Relaxed structures: amorphous SiO2/HfO2 with an oxide layer of 75% Te and 25% Mo

Each slab has the added oxide between SiO2 below and HfO2 above. Learned potentials melted, quenched and relaxed it. DFT then relaxed only its middle, for up to 12 steps.

A slab (Hf24Mo2O114Si24Te6), relaxed in r2SCAN:
170
Lattice="10.5 0 0 0 10.5 0 0 0 30" pbc="T T F"
O 4.412 6.795 5.143
O 7.144 5.593 5.244
O 6.762 8.245 5.283
O 9.366 8.758 5.291
O 7.743 0.365 5.477
O 1.712 7.989 5.473
O 9.973 4.476 5.726
O 1.966 5.513 5.679
Si 6.051 6.814 5.658
Si 2.872 6.86 5.864
Si 7.913 9.271 5.872
O 7.751 3.126 6.022
Si 8.308 4.665 6.048
Si 0.274 8.526 6.111
O 5.55 1.588 6.153
Si 7.18 1.645 6.352
Si 0.908 4.649 6.585
O 0.64 10.018 6.602
O 3.124 0.401 6.704
O 1.903 3.441 7.108
Si 4.538 0.977 7.271
O 5.881 6.712 7.27
O 10.245 7.582 7.311
O 8.402 5.485 7.445
O 3.268 7.054 7.441
O 7.734 9.245 7.52
Si 1.796 0.036 7.573
O 4.245 4.676 7.646
O 7.498 1.3 7.93
O 0.429 5.288 8.017
Si 4.544 6.226 8.028
Si 3.195 3.532 8.12
Si 9.655 6.299 8.096
O 5.365 10.351 8.121
O 4.045 2.17 8.229
O 1.057 1.199 8.468
Si 6.973 10.341 8.479
O 2.264 9.379 8.619
O 2.756 3.952 9.626
O 4.783 6.59 9.614
O 9.331 6.625 9.619
O 9.646 0.091 9.909
Si 0.536 0.926 9.968
O 7.105 10.177 10.055
Si 2 9.032 10.195
O 0.787 8.017 10.588
O 0.278 2.309 10.735
O 0.919 5.4 10.81
Si 10.416 6.67 10.817
O 3.326 8.398 10.834
O 1.597 10.493 10.807
Si 8.364 0.181 10.934
Si 2.323 4.656 11.001
Si 4.225 7.074 11.086
O 8.29 1.765 11.371
O 3.371 5.769 11.569
Si 9.685 2.392 11.948
O 2.301 3.502 12.179
O 9.526 6.529 12.155
O 8.551 9.769 12.213
O 5.189 7.487 12.337
O 9.592 3.918 12.351
O 10.177 1.46 13.193
Si 9.549 5.286 13.205
Te 10.198 10.008 13.427
O 3.787 1.517 13.696
Te 3.428 3.354 13.718
Si 5.446 7.687 13.96
O 0.423 5.43 14.082
O 8.291 5.05 14.173
O 6.919 8.335 14.247
O 9.583 7.859 14.485
O 5.538 6.177 14.579
O 1.168 10.322 14.748
O 4.254 8.386 14.839
O 8.855 10.189 14.809
O 2.109 2.944 14.98
Si 8.274 8.651 15.1
O 7.102 2.077 15.268
Te 0.788 6.852 15.35
Hf 2.612 0.904 15.389
Hf 7.553 4.04 15.668
O 5.575 4.165 16.047
O 2.183 5.464 15.989
O 5.753 9.999 16.039
Si 5.6 5.786 16.16
Mo 6.033 1.15 16.416
O 4.43 1.831 16.473
O 9.984 6.332 16.537
O 7.168 5.888 16.717
O 8.105 8.461 16.697
O 1.454 1.522 16.948
Te 10.206 2.461 16.885
Hf 4.025 8.498 16.919
O 4.588 6.595 17.034
O 2.972 10.221 17.002
O 8.636 3.613 17.253
O 2.175 7.744 17.34
Te 2.536 4.348 17.445
O 0.67 3.913 17.674
Hf 8.564 6.901 17.912
O 6.865 1.049 18.008
Hf 1.533 0.109 18.509
O 10.045 1.511 18.533
O 5.17 8.967 18.675
O 0.175 9.072 18.859
O 5.149 5.042 18.988
O 2.442 5.448 18.963
O 10.226 6.247 18.984
Hf 1.542 7.379 19.212
Te 6.692 3.972 19.429
O 2.621 9.235 19.444
Hf 6.849 9.963 19.352
O 7.812 5.601 19.486
O 8.114 8.354 19.453
O 2.093 1.735 19.563
O 4.834 1.877 19.71
O 8.435 0.326 20.402
O 8.443 3.446 20.495
Hf 9.777 1.929 20.586
Hf 9.615 5.253 20.619
Hf 9.66 9.126 20.614
Hf 4.171 5.522 20.669
O 2.934 7.148 20.7
Hf 4.217 8.868 20.675
Mo 3.491 1.921 20.761
O 0.405 0.216 21.048
O 0.35 3.721 21.017
O 5.867 10.179 20.987
O 3.215 3.693 21.142
O 5.899 4.046 21.136
O 5.431 7.18 21.109
O 0.169 7.286 21.092
O 3.316 0.234 21.375
O 4.486 1.961 22.749
O 9.74 1.96 22.725
O 4.485 5.46 22.748
O 9.739 5.458 22.725
O 4.485 8.96 22.749
O 9.738 8.959 22.725
O 1.768 1.953 22.934
O 7.013 1.962 22.933
O 1.767 5.455 22.931
O 7.012 5.46 22.933
O 1.768 8.955 22.934
O 7.01 8.961 22.935
Hf 0.653 0.204 23.213
Hf 5.898 0.211 23.23
Hf 0.653 3.704 23.21
Hf 5.898 3.71 23.231
Hf 0.652 7.205 23.21
Hf 5.898 7.209 23.23
Hf 3.233 1.954 24.332
Hf 8.49 1.959 24.313
Hf 3.232 5.454 24.33
Hf 8.49 5.458 24.312
Hf 3.233 8.954 24.332
Hf 8.489 8.959 24.312
O 4.528 0.208 24.704
O 7.342 0.212 24.747
O 9.781 0.209 24.68
O 2.085 3.704 24.748
O 4.529 3.708 24.706
O 7.343 3.711 24.749
O 9.783 3.706 24.681
O 2.085 7.204 24.748
O 4.529 7.206 24.705
O 7.343 7.209 24.747
O 9.782 7.209 24.679
O 2.085 0.204 24.753

A slab (Hf24Mo2O114Si24Te6), relaxed in r2SCAN:
170
Lattice="10.5 0 0 0 10.5 0 0 0 30" pbc="T T F"
O 4.008 6.889 5.135
O 0.987 2.714 5.273
O 1.86 5.415 5.261
O 1.375 8.033 5.319
O 0.278 0.039 5.465
O 5.607 4.732 5.505
O 6.736 7.254 5.519
Si 2.464 6.873 5.731
O 9.162 8.438 5.673
Si 5.41 6.345 5.829
O 5.872 1.86 5.856
Si 0.933 4.253 5.894
O 9.908 4.815 6
Si 0.179 8.973 5.972
Si 1.073 1.298 6.124
O 6.916 9.828 6.118
O 2.594 0.757 6.345
Si 6.163 3.413 6.322
O 7.766 3.491 6.341
Si 7.649 8.38 6.31
Si 6.219 0.589 6.853
Si 8.824 4.387 7.14
O 1.383 4.031 7.424
O 5.21 6.527 7.427
O 2.664 7.051 7.351
O 4.829 0.07 7.549
O 0.377 8.959 7.57
O 0.527 1.597 7.654
Si 3.307 0.58 7.8
O 5.564 3.476 7.823
O 8.032 5.595 7.82
O 7.77 8.082 7.921
O 7.292 1.156 7.965
Si 3.836 6.4 8.278
O 3.392 2.081 8.423
Si 0.557 3.048 8.402
O 9.531 3.603 8.38
O 3.46 4.846 8.401
Si 4.21 3.451 8.687
O 2.446 10.055 8.763
Si 7.979 6.807 8.89
Si 1.141 9.138 8.954
Si 7.213 1.04 9.59
O 4.171 7.241 9.606
O 1.416 7.695 9.611
O 9.342 6.993 9.736
O 6.754 6.573 9.911
O 0.926 2.894 9.967
O 5.997 0.104 10.114
O 0.228 9.85 10.056
O 7.098 2.533 10.229
O 8.58 0.548 10.293
O 4.598 3.544 10.267
O 0.773 5.377 10.392
Si 0.291 6.898 10.464
Si 5.398 7.045 10.661
Si 0.428 3.979 11.096
Si 9.618 10.195 11.168
O 9.338 3.955 11.434
O 5.718 8.371 11.494
O 4.834 5.884 11.638
Si 5.51 9.974 11.551
Si 5 4.278 11.653
O 8.745 8.935 11.797
O 3.94 10.197 11.793
Te 7.853 2.8 12.004
O 0.361 7.458 11.982
O 6.607 4.214 12.063
O 10.432 0.397 12.378
O 1.345 3.858 12.403
Te 2.066 10.252 12.442
O 6.392 0.232 12.677
O 2.457 1.53 12.73
O 4.021 3.655 12.77
Si 2.559 3.082 13.134
Te 9.577 8.111 13.389
O 9.265 6.255 13.711
O 6.87 2.483 13.99
O 7.636 8.1 14.113
O 2.188 9.815 14.313
Te 6.927 0.69 14.523
O 2.298 3.206 14.712
Te 7.623 6.409 15.07
O 5.245 0.505 15.346
O 3.764 5.368 15.467
O 9.368 9.833 15.643
Te 2.019 4.758 15.828
O 3.788 8.408 15.949
Si 2.469 9.399 15.886
O 8.882 7.247 16.339
O 7.645 4.308 16.392
O 7.634 1.615 16.638
O 6.323 6.768 16.612
O 1.148 8.927 16.637
O 6.994 9.487 16.648
Hf 4.333 6.636 16.934
O 2.963 0.054 16.99
Mo 8.677 9.077 16.977
Hf 4.979 10.01 17.13
O 2.303 3.569 17.219
Mo 8.167 3.046 17.502
O 9.938 3.013 17.461
O 2.375 6.308 17.492
O 9.431 10.254 18.268
O 4.937 8.236 18.384
O 5.404 0.846 18.455
O 5.002 5.371 18.483
Hf 1.062 9.823 18.47
O 7.764 8.174 18.697
Hf 1.224 3.188 18.834
O 10.43 8.078 18.768
O 7.917 4.705 18.92
O 0.345 5.037 18.888
O 0.866 1.244 19.044
Hf 6.8 6.438 18.955
Hf 1.443 6.752 19.207
O 7.913 2.103 19.323
O 2.421 8.754 19.463
O 2.736 3.607 19.967
Hf 6.256 1.13 20.162
Hf 9.536 1.126 20.203
Hf 4.288 4.68 20.284
Hf 9.382 5 20.319
Hf 4.198 8.23 20.297
Hf 9.023 8.474 20.293
O 3.048 6.414 20.355
O 7.96 10.316 20.548
O 10.308 3.069 20.623
O 8.135 6.605 20.557
O 5.536 3.018 20.732
O 5.545 6.605 20.678
O 0.084 9.916 20.699
O 0.143 6.577 20.839
O 5.281 9.917 20.789
O 4.172 1.27 22.418
O 9.422 1.274 22.407
O 4.172 4.77 22.418
O 9.426 4.776 22.404
O 4.168 8.277 22.419
O 9.422 8.284 22.404
O 1.454 1.275 22.61
O 6.7 1.272 22.612
O 1.454 4.772 22.606
O 6.7 4.775 22.604
O 1.451 8.276 22.611
O 6.698 8.275 22.605
Hf 0.339 3.023 22.889
Hf 5.587 3.023 22.898
Hf 0.341 6.524 22.887
Hf 5.585 6.524 22.899
Hf 0.337 10.027 22.892
Hf 5.583 10.024 22.901
Hf 2.923 1.271 24.004
Hf 8.177 1.273 23.995
Hf 2.923 4.769 24.002
Hf 8.176 4.775 23.989
Hf 2.922 8.273 24.005
Hf 8.175 8.275 23.99
O 1.776 3.024 24.425
O 4.22 3.019 24.374
O 7.031 3.027 24.42
O 9.47 3.025 24.36
O 1.778 6.521 24.42
O 4.221 6.522 24.375
O 7.032 6.526 24.418
O 9.473 6.527 24.357
O 1.776 10.025 24.425
O 4.219 10.023 24.38
O 7.03 10.022 24.423
O 9.471 10.027 24.367

A slab (Hf24Mo2O114Si24Te6), relaxed in r2SCAN:
170
Lattice="10.5 0 0 0 10.5 0 0 0 30" pbc="T T F"
O 7.545 0.778 5.068
O 10.329 0.141 5.184
O 1.851 8.677 5.296
O 4.796 1.503 5.412
O 2.401 5.958 5.514
O 2.276 0.732 5.562
O 6.737 3.185 5.58
Si 8.825 0.057 5.797
Si 6.364 1.635 5.825
O 4.416 7.71 5.797
O 8.548 8.969 5.792
Si 2.773 7.508 5.949
Si 1.202 10.078 5.889
O 6.147 5.694 5.992
O 2.776 3.269 6.072
Si 3.366 1.736 6.179
O 0.393 4.509 6.528
Si 2.027 4.667 6.482
Si 6.69 4.343 6.692
O 9.346 6.672 6.733
Si 5.548 6.995 6.753
Si 8.456 7.984 7.057
O 8.212 4.478 7.235
O 8.913 0.657 7.329
Si 9.656 5.201 7.344
O 6.854 7.806 7.265
O 6.475 1.238 7.407
O 2.497 7.604 7.549
O 0.888 9.844 7.48
O 3.584 1.217 7.694
O 5.593 3.934 7.835
O 2.55 5.073 7.97
O 4.798 6.534 8.114
Si 7.773 1.135 8.391
O 9.142 8.653 8.362
Si 3.217 6.475 8.46
Si 0.05 9.358 8.782
O 10.115 5.268 8.891
O 8.271 2.521 9.063
Si 3.907 1.129 9.287
Si 5.379 3.697 9.421
O 5.176 2.096 9.621
O 7.394 0.2 9.659
O 0.91 8.305 9.679
O 10.261 0.109 9.791
O 4.297 10.135 9.852
O 2.884 6.559 10.01
O 4.048 4.279 10.084
O 6.696 4.329 10.13
O 2.666 1.628 10.242
Si 7.918 3.313 10.451
Si 10.425 5.015 10.462
O 1.446 4.476 10.757
Si 2.929 5.133 10.831
O 9.277 3.996 10.977
Si 7.288 0.64 11.236
O 10.315 6.434 11.221
Si 0.643 7.814 11.213
Si 10.153 0.006 11.418
O 7.236 2.246 11.456
Si 4.545 9.812 11.453
Si 2.393 1.353 11.834
O 4.452 8.248 11.894
O 10.257 8.971 11.865
O 6.025 10.356 11.86
O 8.689 0.336 11.974
O 0.833 0.918 12.058
O 3.502 5.665 12.245
O 1.909 7.757 12.201
O 3.378 0.116 12.252
Si 3.373 7.25 12.609
O 2.721 2.608 12.82
O 7.678 4.704 13.54
O 10.389 4.164 13.65
O 3.527 7.309 14.227
O 9.715 8.405 14.417
Mo 8.893 3.984 14.496
O 8.666 2.176 14.681
Te 1.981 2.919 14.663
Te 7.902 8.073 14.73
O 2.455 4.718 14.808
O 7.489 9.849 14.794
Te 0.368 9.694 15.475
Te 3.886 6.019 15.592
O 3.365 2.172 15.691
Hf 7.448 1.107 15.966
O 9.076 4.991 16.032
O 6.571 2.971 16.131
O 5.219 7.565 16.155
O 5.616 0.354 16.267
O 2.37 10.014 16.485
O 9.559 0.084 16.582
O 8.118 7.665 16.598
O 0.557 8.223 16.56
O 0.82 3.223 16.836
O 2.751 6.74 16.847
Hf 3.935 0.742 17.091
O 6.614 5.677 17.597
Hf 8.942 6.049 17.733
Te 6.079 7.5 17.825
O 7.928 1.595 17.867
Hf 2.136 8.475 17.851
Hf 6.665 3.398 17.979
O 5.294 1.722 18.494
O 2.662 1.867 18.491
Mo 1.231 2.908 18.493
O 0.2 6.452 18.489
O 3.903 9.628 18.545
Hf 9.351 0.347 18.709
O 8.46 4.238 18.664
O 0.69 9.843 18.726
O 4.532 7.036 18.969
O 4.881 4.124 19.097
O 8.112 9.38 19.051
O 10.384 2.068 19.305
O 1.569 4.403 19.349
O 8.099 6.616 19.657
O 2.159 7.952 19.905
Te 5.084 2.187 20.321
O 6.875 2.858 20.264
Hf 4.511 5.597 20.297
Hf 0.897 6.216 20.334
Hf 4.461 9.288 20.505
Hf 8.025 4.688 20.589
Hf 8.166 8.42 20.725
Hf 0.949 9.462 20.701
O 5.7 0.389 20.845
O 6.128 8.271 20.819
O 10.19 7.83 20.902
O 9.653 10.425 20.942
O 2.771 10.367 21.142
O 9.838 5.185 21.166
O 6.259 5.433 21.187
O 2.747 5.669 21.159
O 0.991 4.058 22.786
O 4.492 4.057 22.784
O 7.995 4.059 22.782
O 0.984 9.309 22.779
O 4.494 9.307 22.779
O 8.004 9.309 22.779
O 0.992 1.336 22.973
O 4.493 1.333 22.975
O 7.995 1.336 22.97
O 0.99 6.583 22.975
O 4.491 6.582 22.976
O 7.992 6.585 22.971
Hf 2.74 0.222 23.262
Hf 6.245 0.22 23.26
Hf 9.743 0.217 23.264
Hf 2.739 5.468 23.269
Hf 6.242 5.469 23.266
Hf 9.74 5.466 23.266
Hf 0.992 2.802 24.368
Hf 4.493 2.804 24.365
Hf 7.995 2.803 24.364
Hf 0.989 8.056 24.363
Hf 4.492 8.055 24.362
Hf 7.994 8.055 24.362
O 2.742 4.097 24.741
O 6.244 4.097 24.737
O 9.738 4.095 24.74
O 2.738 9.348 24.73
O 6.245 9.347 24.73
O 9.743 9.346 24.742
O 2.742 1.656 24.79
O 6.244 1.655 24.788
O 9.742 1.652 24.791
O 2.74 6.908 24.791
O 6.242 6.907 24.789
O 9.739 6.903 24.791

A slab (Hf24Mo2O114Si24Te6), relaxed in r2SCAN:
170
Lattice="10.5 0 0 0 10.5 0 0 0 30" pbc="T T F"
O 3.939 5.173 5.128
O 6.318 6.711 5.106
O 8.316 8.392 5.284
O 9.181 1.003 5.426
O 1.421 1.264 5.359
O 1.202 4.577 5.424
O 3.978 0.631 5.56
O 8.992 4.563 5.622
O 10.44 6.802 5.632
O 5.67 9.144 5.592
O 0.269 9.429 5.56
O 6.534 1.057 5.785
Si 5.37 5.598 5.797
Si 0.126 0.5 5.943
Si 6.825 8.054 5.867
O 6.305 4.277 5.954
Si 2.709 4.539 6.016
Si 9.786 8.22 5.99
Si 10.389 5.257 6.105
Si 5.329 0.082 6.235
Si 2.78 1.459 6.229
O 3.137 3.019 6.314
Si 7.97 1.132 6.507
Si 7.769 4.099 6.612
O 8.038 2.604 7.142
O 4.993 6.322 7.198
O 2.613 5.385 7.401
O 7.034 8.044 7.496
O 0.086 0.824 7.555
O 9.595 8.329 7.606
O 8.042 10.459 7.619
O 2.591 0.856 7.73
O 10.423 5.112 7.739
O 5.168 0.045 7.858
O 7.86 4.992 7.962
Si 3.793 6.082 8.241
Si 8.206 8.943 8.184
Si 1.27 0.757 8.656
Si 9.235 4.966 8.831
O 3.304 7.443 8.962
O 4.395 5.074 9.346
Si 5.111 0.275 9.453
O 1.149 9.86 9.457
O 9.393 3.615 9.727
O 1.299 1.926 9.776
O 8.156 8.866 9.772
O 4.301 1.627 9.936
O 9.12 6.169 9.912
O 6.612 0.589 9.988
O 4.521 9.426 10.191
Si 3.663 8.052 10.434
O 6.67 5.621 10.724
Si 5.08 5.388 10.776
Si 1.107 9.491 11.041
Si 8.157 5.978 11.222
O 4.421 6.832 11.242
Si 9.254 3.301 11.321
O 2.313 8.43 11.264
Si 8.554 8.867 11.333
Si 1.439 1.904 11.406
Si 4.427 2.396 11.393
Si 7.034 0.971 11.517
O 8.161 2.133 11.546
O 4.843 3.971 11.54
O 10.16 8.937 11.478
O 1.313 0.359 11.888
O 2.89 2.394 11.948
O 0.197 2.825 11.93
O 8.772 4.698 12.037
O 8.145 7.417 11.985
O 7.742 10.083 12.062
O 5.619 1.539 12.16
O 6.092 6.209 14.026
O 7.048 1.013 14.627
Te 7.071 7.659 14.712
Te 4.38 5.476 15.047
O 1.325 2.418 15.186
O 3.909 7.262 15.341
Te 10.226 3.433 15.41
O 8.537 6.673 15.354
O 4.935 10.187 16.027
Te 2.176 0.838 16.132
Mo 6.223 0.969 16.116
O 0.469 4.977 16.096
O 5.322 2.494 16.316
O 6.336 7.891 16.441
O 9.098 9.031 16.425
O 3.129 4.664 16.469
O 5.523 5.187 16.509
O 0.472 0.392 16.692
O 9.561 2.699 16.979
Hf 4.38 8.416 17.042
Te 8.827 7.418 17.346
O 7.432 0.727 17.403
O 2.872 1.862 17.536
O 2.723 9.766 17.602
O 7.458 3.827 17.699
Hf 1.649 5.459 17.724
O 0.235 7.189 17.668
Hf 4.632 3.845 17.809
O 2.888 7.157 17.801
Hf 9.414 0.042 17.851
Mo 8.676 3.505 18.832
O 10.435 4.455 18.823
O 8.298 8.9 18.775
O 5.12 9.077 18.769
O 2.984 4.385 18.872
Hf 1.624 8.344 18.991
O 4.937 1.976 19.147
O 9.498 1.767 19.191
O 0.087 9.604 19.219
Hf 3.371 0.586 19.258
O 5.414 5.247 19.289
O 8.381 5.356 19.669
O 1.532 6.454 19.903
O 1.889 1.384 20.132
O 7.382 2.94 20.105
O 2.966 9.155 20.143
O 6.807 7.511 20.63
Hf 3.253 5.09 20.746
Te 6.689 5.579 20.669
Hf 5.051 8.809 20.731
Hf 8.593 9.037 20.726
Hf 10.479 5.394 20.785
O 6.887 10.3 20.813
Hf 5.974 1.682 20.881
Hf 0.204 1.897 20.911
O 1.572 4.13 21.125
O 4.418 0.314 21.195
O 9.588 3.596 21.321
O 4.204 6.987 21.298
O 9.516 7.239 21.294
O 9.577 0.224 21.385
O 4.446 3.633 21.377
O 0.345 1.908 22.983
O 5.596 1.909 22.985
O 0.346 5.417 22.981
O 5.596 5.414 22.985
O 0.347 8.915 22.982
O 5.596 8.915 22.984
O 3.068 1.918 23.178
O 8.318 1.919 23.178
O 3.069 5.417 23.179
O 8.317 5.418 23.177
O 3.068 8.917 23.177
O 8.32 8.916 23.178
Hf 4.184 0.167 23.468
Hf 9.434 0.168 23.466
Hf 4.183 3.668 23.471
Hf 9.432 3.669 23.467
Hf 4.184 7.169 23.468
Hf 9.434 7.168 23.465
Hf 1.598 1.915 24.567
Hf 6.848 1.915 24.569
Hf 1.597 5.417 24.567
Hf 6.849 5.417 24.569
Hf 1.598 8.916 24.567
Hf 6.85 8.916 24.568
O 0.305 0.167 24.939
O 5.556 0.168 24.94
O 0.305 3.669 24.937
O 5.555 3.667 24.942
O 0.304 7.169 24.939
O 5.555 7.171 24.941
O 2.745 0.167 24.991
O 7.997 0.166 24.991
O 2.746 3.667 24.995
O 7.996 3.668 24.994
O 2.746 7.167 24.992
O 7.997 7.165 24.993

A slab (Hf24Mo2O114Si24Te6), relaxed in r2SCAN:
170
Lattice="10.5 0 0 0 10.5 0 0 0 30" pbc="T T F"
O 1.486 5.811 5.017
O 1.448 0.438 5.311
O 2.027 2.975 5.273
O 0.643 8.482 5.374
O 9.312 0.175 5.692
O 3.98 1.221 5.688
Si 1.259 4.335 5.731
O 10.128 4.132 5.77
O 6.756 0.891 5.854
Si 1.515 7.2 5.926
O 5.111 9.277 5.935
Si 0.287 9.986 5.933
Si 2.407 1.551 6.007
O 3.102 7.544 6.14
Si 5.26 0.381 6.259
Si 8.188 0.898 6.666
Si 4.492 8.036 6.818
O 7.865 5.227 6.947
O 8.543 2.497 6.993
Si 9.067 4.085 7.025
O 5.612 6.841 7.014
O 1.867 4.511 7.234
O 0.76 6.857 7.332
O 2.063 1.444 7.637
O 0.387 9.993 7.556
Si 6.961 6.324 7.812
O 5.217 0.581 7.86
O 8.077 10.421 8.011
Si 0.943 5.465 8.153
O 7.754 7.709 8.245
O 10.018 4.666 8.276
O 4.125 8.691 8.275
Si 0.948 0.635 8.557
O 10.261 1.665 9.039
Si 7.712 9.164 8.975
Si 4.861 9.972 8.968
O 6.605 5.492 9.167
O 1.752 5.723 9.517
O 8.095 3.299 9.638
O 6.234 9.391 9.582
O 1.464 10.419 9.916
O 4.061 0.215 10.117
Si 9.332 2.372 10.182
Si 7.087 4.42 10.278
O 8.674 9.224 10.268
O 0.861 7.966 10.527
O 5.785 3.688 10.901
Si 1.691 6.618 10.855
O 10.301 3.364 11.005
O 8.624 1.244 11.122
Si 1.092 9.44 11.161
O 7.856 5.216 11.492
O 3.16 7.03 11.472
Si 8.818 10.191 11.567
Si 4.369 0.374 11.693
O 0.847 5.742 11.91
O 5.662 1.284 12.025
O 10.368 10.053 11.994
O 3.074 1.205 12.218
Si 0.368 4.239 12.224
O 4.638 9.34 12.194
Si 5.714 2.884 12.321
O 2.142 9.194 12.379
Si 3.463 8.266 12.51
O 1.666 3.435 12.732
O 7.946 9.74 12.84
O 4.329 3.308 13.078
Si 2.921 2.518 13.159
O 7.006 3.29 13.19
O 7.818 7.124 13.176
O 9.691 4.411 13.347
Te 7.889 5.1 13.407
Si 7.74 8.541 13.937
O 3.799 7.609 13.974
O 2.491 2.018 14.626
O 6.269 8.872 14.595
Te 0.369 1.55 14.952
O 3.868 10.141 14.972
O 8.884 8.611 15.094
Te 4.688 8.401 15.497
O 0.287 3.24 15.669
O 9.112 1.057 15.767
O 5.838 6.485 16.007
O 6.277 1.042 16.068
O 1.333 0.526 16.264
Te 3.303 0.863 16.39
O 5.072 3.936 16.76
Te 9.534 8.463 16.931
Mo 7.695 1.235 16.966
O 7.897 2.955 17.334
Te 0.973 4.302 17.34
Mo 5.224 5.503 17.38
O 8.587 6.943 17.362
O 3.624 6.362 17.543
O 8.32 9.841 17.523
O 2.514 3.256 17.552
O 3.342 9.911 17.558
O 10.445 3.147 18.348
O 6.523 5.524 18.744
O 7.151 1.093 18.865
O 1.517 5.149 19.113
O 4.393 1.383 19.322
O 1.839 8.299 19.302
O 9.632 8.378 19.257
O 1.909 1.217 19.356
Hf 8.599 2.962 19.389
O 4.193 4.749 19.402
O 7.066 8.393 19.407
O 9.566 1.157 19.468
O 9.158 4.913 19.529
Hf 8.223 6.704 19.529
O 4.345 8.278 19.464
Hf 3.056 2.945 19.567
Hf 3.024 6.645 19.636
Hf 3.056 9.996 19.638
Hf 8.3 10.012 19.735
O 6.845 3.164 20.523
Hf 5.696 1.397 20.815
Hf 0.319 4.875 20.839
Hf 5.651 4.86 20.827
Hf 0.534 1.31 20.86
Hf 0.492 8.304 20.872
Hf 5.707 8.339 20.894
O 1.606 3.179 20.955
O 1.595 6.532 21.148
O 6.855 6.499 21.076
O 1.602 10.031 21.147
O 6.841 10.221 21.111
O 4.378 3.053 21.325
O 9.601 3.053 21.264
O 4.317 6.54 21.3
O 9.551 6.683 21.255
O 9.579 9.978 21.342
O 4.341 10.117 21.288
O 0.224 1.337 22.964
O 5.478 1.327 22.976
O 0.226 4.834 22.967
O 5.481 4.83 22.973
O 0.229 8.331 22.968
O 5.482 8.322 22.979
O 2.951 1.322 23.16
O 8.197 1.337 23.168
O 2.951 4.822 23.162
O 8.199 4.839 23.172
O 2.955 8.321 23.167
O 8.2 8.334 23.171
Hf 4.067 3.074 23.453
Hf 9.313 3.087 23.452
Hf 4.069 6.57 23.457
Hf 9.315 6.586 23.457
Hf 4.067 10.073 23.458
Hf 9.312 10.086 23.451
Hf 1.477 1.325 24.548
Hf 6.729 1.332 24.561
Hf 1.479 4.823 24.551
Hf 6.728 4.832 24.563
Hf 1.48 8.323 24.552
Hf 6.73 8.33 24.566
O 0.185 3.082 24.924
O 5.434 3.082 24.93
O 0.183 6.58 24.93
O 5.431 6.574 24.939
O 0.182 10.086 24.922
O 5.431 10.079 24.937
O 2.627 3.071 24.974
O 7.877 3.083 24.983
O 2.624 6.57 24.976
O 7.877 6.586 24.989
O 2.622 10.072 24.975
O 7.874 10.084 24.98
